Relaxed surfaces of MnSbLaTe (P4/nmm)

Miller indices refer to the conventional cell with roughly a = 4.5 Å, c = 13.1 Å. A slab's termination, or an adsorbate's site, needn't be the most stable one. Unless it was free, the lattice is the bulk crystal's, which may come from another functional.

A (001) slab (2 La, 2 Mn, 2 Sb and 2 Te atoms), relaxed in r2SCAN+rVV10 with the first 3 atoms held:
8
Lattice="4.53 0 0 0 4.53 0 0 0 25.5614" pbc="T T F"
Sb 3.398 3.398 10.916
La 3.398 3.398 14.024
Te 1.133 1.133 14.38
Sb 1.133 1.133 8.001
Mn 3.398 1.133 9.409
Mn 1.133 3.398 9.409
La 1.133 1.133 17.482
Te 3.398 3.398 17.65

A (001) slab (2 La, 2 Mn, 2 Sb and 2 Te atoms), relaxed in r2SCAN+rVV10:
8
Lattice="4.53 0 0 0 4.53 0 0 0 25.6638" pbc="T T F"
Te 3.398 3.398 7.651
La 1.133 1.133 8.233
Sb 1.133 1.133 11.292
Mn 3.398 1.133 12.832
Mn 1.133 3.398 12.832
Sb 3.398 3.398 14.372
La 3.398 3.398 17.431
Te 1.133 1.133 18.013

A (101) slab (6 La, 6 Mn, 6 Sb and 6 Te atoms), relaxed in r2SCAN+rVV10 with the first 8 atoms held:
24
Lattice="4.53 0 0 0 13.7937 0 0 0 27.3237" pbc="T T F"
Te 3.398 2.13 12.099
Mn 3.398 10.446 12.592
Sb 1.133 11.909 13.101
La 3.398 5.305 13.203
La 1.133 1.05 14.121
Sb 3.398 8.24 14.223
Mn 1.133 9.702 14.732
Te 1.133 4.225 15.225
Te 3.398 3.989 7.869
La 3.398 6.814 9.149
Sb 1.133 13.444 9.232
La 1.133 2.72 9.711
Sb 3.398 9.831 9.905
Mn 1.133 11.119 10.488
Mn 3.398 12.86 10.721
Te 1.133 5.87 11.069
Te 3.398 0.483 16.255
Mn 1.133 7.288 16.605
Mn 3.398 9.028 16.837
Sb 1.133 10.315 17.42
La 3.398 3.635 17.612
Sb 3.398 6.704 18.096
La 1.133 13.332 18.174
Te 1.133 2.364 19.453

A (100) slab (6 La, 6 Mn, 6 Sb and 6 Te atoms), relaxed in r2SCAN+rVV10 with the first 8 atoms held:
24
Lattice="4.53 0 0 0 13.0286 0 0 0 26.965" pbc="T T F"
Mn 1.133 0 12.35
Sb 3.398 1.548 12.35
La 3.398 4.655 12.35
Te 3.398 8.017 12.35
Mn 3.398 0 14.615
Te 1.133 5.012 14.615
La 1.133 8.373 14.615
Sb 1.133 11.48 14.615
Te 3.398 7.628 7.769
La 3.398 4.503 8.031
Sb 3.398 1.449 8.147
Mn 1.133 1.547 9.798
La 1.133 8.236 9.903
Te 1.133 4.808 10.158
Sb 1.133 11.407 10.173
Mn 3.398 12.815 10.226
Mn 1.133 0.214 16.739
Sb 3.398 1.621 16.791
Te 3.398 8.219 16.807
La 3.398 4.792 17.062
Mn 3.398 11.482 17.166
Sb 1.133 11.578 18.816
La 1.133 8.524 18.933
Te 1.133 5.4 19.196

A (201) slab (10 La, 10 Mn, 10 Sb and 10 Te atoms), relaxed in r2SCAN+rVV10 with the first 14 atoms held:
40
Lattice="4.53 0 0 0 26.448 0 0 0 27.3124" pbc="T T F"
Sb 1.133 13.392 11.69
La 1.133 16.453 12.222
Te 3.398 3.58 12.283
Te 1.133 19.764 12.798
La 3.398 6.892 12.859
Sb 3.398 9.953 13.391
Mn 1.133 11.478 13.656
Mn 3.398 24.702 13.656
Sb 1.133 26.228 13.921
La 1.133 2.841 14.454
Te 3.398 16.416 14.515
Te 1.133 6.152 15.029
La 3.398 19.728 15.09
Sb 3.398 22.789 15.623
Te 3.398 4.702 7.838
La 3.398 7.73 8.633
Sb 3.398 10.769 9.123
Sb 1.133 0.584 9.833
La 1.133 3.708 9.835
Te 3.398 17.353 10.136
Te 1.133 7.065 10.672
Mn 1.133 10.553 10.671
La 3.398 20.38 10.775
Sb 3.398 23.511 11.195
Mn 3.398 0.257 11.378
Mn 3.398 11.98 11.517
Mn 1.133 24.94 11.482
Mn 3.398 11.24 15.83
Mn 1.133 24.202 15.796
Mn 1.133 9.474 15.935
Sb 1.133 12.67 16.116
La 1.133 15.8 16.538
Te 3.398 2.668 16.64
Mn 3.398 25.622 16.647
Te 1.133 18.828 17.177
La 3.398 6.024 17.478
Sb 3.398 9.149 17.479
Sb 1.133 25.41 18.193
La 1.133 2.002 18.678
Te 1.133 5.03 19.475
